Relaxed structures: BaAuGe

The outermost plane of Ba on both faces of a (11-20) film of BaAuGe was replaced by Ca, Sr or La. The film has 12 atoms in its cell. They relaxed, at the in-plane lattice that an earlier step gave it.

A (11-20) film of BaAuGe, about 9 Å thick (on the ordered crystal's own axes), relaxed in PBEsol:
12
Lattice="4.8286 0 0 0 7.6608 0 0 0 19.6546" pbc="T T F"
Ge 2.414 6.289 6.369
Ba 0 3.764 6.5
Au 2.414 1.076 6.836
Ba 0 0.058 8.75
Au 2.414 5.258 8.666
Ge 2.414 2.706 8.763
Ba 0 3.889 10.905
Ge 2.414 6.537 10.892
Au 2.414 1.428 10.988
Au 2.414 4.906 12.819
Ba 0 7.595 13.155
Ge 2.414 2.459 13.286

A (11-20) film of BaAuGe, about 9 Å thick (on the ordered crystal's own axes), with Ca for the outermost Ba, relaxed in PBEsol:
12
Lattice="4.8286 0 0 0 7.6608 0 0 0 19.916" pbc="T T F"
Ge 2.414 6.179 6.578
Au 2.414 1.011 6.93
Ca 0 3.955 7.093
Ba 0 0.077 8.824
Ge 2.414 2.69 8.816
Au 2.414 5.241 8.891
Au 2.414 1.411 11.025
Ba 0 3.907 11.092
Ge 2.414 6.52 11.1
Ca 0 0.124 12.823
Au 2.414 4.841 12.986
Ge 2.414 2.348 13.338

A (11-20) film of BaAuGe, about 9 Å thick (on the ordered crystal's own axes), with Sr for the outermost Ba, relaxed in PBEsol:
12
Lattice="4.8286 0 0 0 7.6608 0 0 0 19.916" pbc="T T F"
Ge 2.414 6.255 6.523
Sr 0 3.833 6.858
Au 2.414 1.065 6.953
Au 2.414 5.248 8.82
Ba 0 0.056 8.855
Ge 2.414 2.694 8.873
Ge 2.414 6.525 11.043
Au 2.414 1.417 11.096
Ba 0 3.887 11.061
Au 2.414 4.896 12.963
Sr 0 0.003 13.058
Ge 2.414 2.425 13.393

A (11-20) film of BaAuGe, about 9 Å thick (on the ordered crystal's own axes), with La for the outermost Ba, relaxed in PBEsol:
12
Lattice="4.8286 0 0 0 7.6608 0 0 0 19.916" pbc="T T F"
Ge 2.414 6.066 6.625
Au 2.414 0.944 6.839
La 0 4.055 6.955
Ge 2.414 2.718 8.676
Ba 0 0.09 8.771
Au 2.414 5.279 9.057
Au 2.414 1.449 10.859
Ba 0 3.921 11.145
Ge 2.414 6.548 11.24
La 0 0.224 12.961
Au 2.414 4.774 13.077
Ge 2.414 2.236 13.291
